Relaxed structures: bilayer Zr2AsTe2

The layers stand free in vacuum.

One layer alone (1 As, 2 Te and 2 Zr atoms), relaxed in r2SCAN+rVV10:
5
Lattice="3.9016 0 0 -1.9508 3.3789 0 0 0 32.4" pbc="T T F"
Te 0 2.253 17.817
Zr 1.951 1.126 19.652
As 0 0 21.175
Zr 0 2.253 22.698
Te 1.951 1.126 24.532
